Relaxed crystal structures

TlAg4Se3 (P4/mmm), relaxed in r2SCAN:
{"group": "P4/mmm", "cell": {"a": 4.236, "c": 10.563}, "sites": [["Tl", "1a", 0, 0, 0], ["Ag", "4i", 0, 0.5, 0.3265], ["Se", "1b", 0, 0, 0.5], ["Se", "2h", 0.5, 0.5, 0.1733]]}

Y4GaSe3 (R-3m), no spin, relaxed in r2SCAN:
{"group": "R-3m", "cell": {"a": 4.029, "c": 41.66}, "sites": [["Ga", "3a", 0, 0, 0], ["Y", "6c", 0, 0, 0.1272], ["Y", "6c", 0, 0, 0.3757], ["Se", "6c", 0, 0, 0.2477], ["Se", "3b", 0, 0, 0.5]]}

Y4AlSe3 (I4/mmm), relaxed in r2SCAN:
{"group": "I4/mmm", "cell": {"a": 5.829, "c": 11.71}, "sites": [["Y", "4c", 0, 0.5, 0], ["Y", "4e", 0, 0, 0.2484], ["Al", "2a", 0, 0, 0], ["Se", "2b", 0, 0, 0.5], ["Se", "4d", 0, 0.5, 0.25]]}
